Relaxed point defects in Ag2HgGeTe2Se2 (C2)

Each is one defect in a periodic cell, named by the atoms that it adds and removes. Nearby atoms may have rearranged, and its site needn't be the most stable one. Unless it was free, the lattice is the bulk crystal's, which may come from another functional.

One interstitial Ag atom (Ag13Ge6Hg6Se12Te12, charge -1), relaxed in r2SCAN+rVV10:
49
Lattice="-4.1194 9.1623 -5.5226 4.1194 9.1623 5.5226 5.2597 0 -10.9606" pbc="T T T"
Se 1.715 7.838 -14.568
Ag 2.465 6.374 -12.597
Ag 2.671 12.353 -12.446
Te 0.727 10.516 -11.741
Te 3.049 7.325 -10.044
Te 3.143 13.607 -10.048
Ag 1.235 9.264 -9.264
Se -0.96 7.761 -9.198
Se 5.866 10.659 -9.021
Se 5.913 4.651 -8.888
Ge 4.011 0.047 -8.339
Ge 3.943 5.779 -8.153
Ge 4.045 11.945 -8.212
Se 1.955 4.666 -7.412
Se 2.119 10.797 -7.404
Ag 0.036 12.468 -7.273
Ag 0.064 6.556 -7.106
Ag 6.826 9.439 -6.935
Hg 1.821 14.569 -6.632
Te -1.776 10.554 -6.402
Te 4.765 13.591 -6.353
Te 4.911 7.425 -6.34
Hg 2.511 2.695 -5.539
Hg 2.709 8.885 -5.457
Te 0.38 7.597 -4.581
Te 7.23 10.851 -4.636
Te 0.268 13.127 -4.419
Ag -1.599 9.57 -3.854
Ag 5.302 6.367 -3.831
Ag 4.975 12.505 -3.846
Se 3.18 4.703 -3.703
Ag 2.643 14.352 -3.726
Se 3.114 10.712 -3.388
Ge 1.371 5.931 -2.812
Ge 1.347 18.103 -2.699
Ge 1.141 11.744 -2.418
Se 6.27 8.023 -2.045
Se -0.562 4.863 -1.924
Se -0.708 10.469 -1.625
Ag 4.187 9.47 -1.431
Te 2.473 7.295 -0.836
Te 2.362 13.513 -0.792
Hg 0.165 2.97 -0.102
Hg 0.115 14.985 -0.029
Hg 0.166 8.49 0.073
Te 4.415 10.564 1.057
Ag 2.831 6.146 1.682
Ag 2.488 12.485 1.836
Se 3.57 7.719 3.598

One interstitial Ag atom (Ag13Ge6Hg6Se12Te12, atomic moments summing to 0.7 μB), relaxed in r2SCAN+rVV10:
49
Lattice="-4.1194 9.1623 -5.5226 4.1194 9.1623 5.5226 5.2597 0 -10.9606" pbc="T T T"
Se 1.695 7.768 -14.583
Ag 2.587 6.455 -12.567
Ag 2.697 12.375 -12.523
Te 0.767 10.488 -11.818
Te 3.108 13.541 -10.061
Te 3.031 7.382 -10.009
Ag 1.213 9.378 -9.309
Se -0.928 7.802 -9.169
Se 5.904 10.66 -9.028
Se 5.881 4.644 -8.944
Ge 3.965 18.212 -8.287
Ge 3.951 5.787 -8.153
Ge 4.046 11.888 -8.23
Se 1.994 4.666 -7.369
Se 2.116 10.784 -7.368
Ag 0.086 6.563 -7.075
Ag 0.14 12.606 -7.075
Ag 6.793 9.471 -6.909
Hg 2.158 14.554 -6.553
Te -1.777 10.604 -6.436
Te 4.884 13.559 -6.408
Te 4.935 7.4 -6.324
Hg 2.584 2.648 -5.515
Hg 2.666 8.747 -5.483
Te 0.335 7.543 -4.541
Te 7.145 10.736 -4.534
Te 0.217 13.385 -4.378
Ag -1.653 9.57 -3.919
Ag 5.028 12.594 -3.853
Ag 5.275 6.288 -3.803
Ag 2.745 14.382 -3.678
Se 3.182 4.623 -3.605
Se 3.137 10.743 -3.531
Ge 1.328 5.853 -2.78
Ge 1.348 18.109 -2.694
Ge 1.184 11.761 -2.584
Se 6.144 7.95 -1.988
Se -0.598 4.771 -1.898
Se -0.647 10.514 -1.745
Ag 4.063 9.527 -1.481
Te 2.419 7.313 -0.877
Te 2.313 13.472 -0.864
Hg 0.075 2.817 -0.053
Hg 0.078 14.923 -0.045
Hg 0.135 8.554 0.085
Te 4.442 10.547 1.019
Ag 2.585 6.403 1.729
Ag 2.537 12.514 1.731
Se 3.577 7.761 3.662
